Relaxed structures: Fm-3m Rh2P(111) on P63/mmc Ru(0001)

4 cells of Rh2P(111) on 9 of Ru(0001), with [1-10] along [11-20]; the film is strained by +4.1% and +4.1% in the plane and −4.3% along its normal. The learned potential PET-MAD placed the film on the substrate, for up to three pairs of terminations. DFT then relaxed up to 6 Å on each side of the interface, with the rest of the substrate held and the rest of the film rigid, and the same atoms of each slab alone.

The interface (16 P, 32 Rh and 54 Ru atoms), relaxed in r2SCAN+rVV10:
102
Lattice="8.0975 0 0 -4.0488 7.0126 0 0 0 36" pbc="T T F"
Ru 0.001 1.557 6.539
Ru 2.7 1.557 6.539
Ru 5.399 1.557 6.539
Ru -1.349 3.895 6.539
Ru 1.35 3.895 6.539
Ru 4.05 3.895 6.539
Ru -2.698 6.232 6.539
Ru 0.001 6.232 6.539
Ru 2.7 6.232 6.539
Ru 1.35 0.779 8.591
Ru 4.049 0.779 8.591
Ru 6.748 0.779 8.591
Ru 0 3.117 8.591
Ru 2.699 3.117 8.591
Ru 5.399 3.117 8.591
Ru -1.349 5.455 8.591
Ru 1.35 5.455 8.591
Ru 4.049 5.455 8.591
Ru -0.001 1.557 10.743
Ru 2.699 1.557 10.743
Ru 5.398 1.557 10.743
Ru -1.35 3.895 10.743
Ru 1.349 3.895 10.743
Ru 4.048 3.895 10.743
Ru -2.7 6.232 10.743
Ru -0.001 6.232 10.743
Ru 2.699 6.232 10.743
Ru 1.369 0.783 12.895
Ru 4.065 0.768 12.916
Ru 6.77 0.769 12.907
Ru 0.038 3.093 12.896
Ru 2.704 3.096 12.895
Ru 5.421 3.086 12.888
Ru -1.313 5.448 12.888
Ru 1.368 5.439 12.907
Ru 4.054 5.45 12.893
Ru -1.331 3.884 14.949
Ru 4.045 3.88 14.949
Ru -2.689 6.242 14.95
Ru 5.406 1.539 15.032
Ru 0.019 6.234 15.033
Ru 2.696 6.234 15.039
Ru -0.009 1.542 15.079
Ru 2.718 1.547 15.081
Ru 1.358 3.91 15.079
Ru 5.408 3.158 16.961
Ru -1.382 5.423 16.962
Ru 4.11 5.418 16.958
Ru 1.356 0.78 17.1
Ru 0.009 3.111 17.081
Ru 2.701 3.11 17.1
Ru 6.775 0.784 17.246
Ru 1.359 5.427 17.247
Ru 4.034 0.787 17.254
Rh 5.4 2.3 19.227
Rh -0.64 5.864 19.227
Rh 3.361 5.854 19.221
Rh 1.36 2.333 19.307
P -0.659 1.166 19.666
P 3.377 1.168 19.679
P 1.361 4.665 19.666
P -2.689 4.671 19.774
Rh -0.713 3.53 20.51
Rh 3.428 3.535 20.516
Rh -2.695 6.954 20.516
Rh 1.36 7.008 20.536
Rh -0.653 1.176 21.995
Rh 3.366 1.176 21.997
Rh 1.355 4.655 21.995
Rh -2.685 4.669 22.09
P 1.361 0.007 22.787
P -0.648 3.493 22.784
P 3.375 3.495 22.787
P 1.366 7.005 22.779
Rh 1.354 2.337 23.505
Rh 5.405 2.321 23.5
Rh -0.656 5.849 23.5
Rh 3.37 5.848 23.5
Rh 1.351 0.001 25.061
Rh 5.399 0.001 25.061
Rh -0.674 3.507 25.061
Rh 3.375 3.507 25.061
P 1.349 2.341 25.791
P 5.398 2.341 25.791
P -0.675 5.847 25.791
P 3.373 5.847 25.791
Rh -0.673 1.17 26.528
Rh 3.375 1.17 26.528
Rh -2.698 4.676 26.528
Rh 1.351 4.676 26.528
Rh 1.354 2.337 28.066
Rh 5.402 2.337 28.066
Rh -0.671 5.843 28.066
Rh 3.378 5.843 28.066
P -0.672 1.168 28.842
P 3.377 1.168 28.842
P -2.696 4.674 28.842
P 1.352 4.674 28.842
Rh -0.669 3.503 29.461
Rh 3.379 3.503 29.461
Rh -2.694 7.01 29.461
Rh 1.355 7.01 29.461

The strained slab of Fm-3m Rh2P(111) alone (16 P and 32 Rh atoms), relaxed in r2SCAN+rVV10:
48
Lattice="8.0975 0 0 -4.0488 7.0126 0 0 0 24" pbc="T T F"
Rh 1.361 2.334 6.839
Rh 5.41 2.334 6.839
Rh -0.663 5.841 6.839
Rh 3.386 5.841 6.839
P -0.673 1.171 7.462
P 3.376 1.171 7.462
P -2.697 4.678 7.462
P 1.351 4.678 7.462
Rh 1.349 0.004 8.235
Rh 5.398 0.004 8.235
Rh -0.675 3.51 8.235
Rh 3.374 3.51 8.235
Rh -0.667 1.168 9.767
Rh 3.381 1.168 9.767
Rh -2.692 4.675 9.767
Rh 1.357 4.675 9.767
P -0.657 3.5 10.497
P 3.391 3.5 10.497
P -2.682 7.007 10.497
P 1.367 7.007 10.497
Rh 1.356 2.338 11.222
Rh 5.405 2.338 11.222
Rh -0.668 5.844 11.222
Rh 3.381 5.844 11.222
Rh 1.351 0.004 12.778
Rh 5.4 0.004 12.778
Rh -0.673 3.51 12.778
Rh 3.375 3.51 12.778
P 1.349 2.344 13.508
P 5.398 2.344 13.508
P -0.675 5.85 13.508
P 3.374 5.85 13.508
Rh -0.673 1.172 14.244
Rh 3.376 1.172 14.244
Rh -2.697 4.678 14.244
Rh 1.351 4.678 14.244
Rh 1.354 2.339 15.783
Rh 5.403 2.339 15.783
Rh -0.67 5.846 15.783
Rh 3.378 5.846 15.783
P -0.672 1.17 16.559
P 3.377 1.17 16.559
P -2.696 4.676 16.559
P 1.353 4.676 16.559
Rh 1.355 -0.001 17.177
Rh 5.404 -0.001 17.177
Rh -0.669 3.506 17.177
Rh 3.38 3.506 17.177
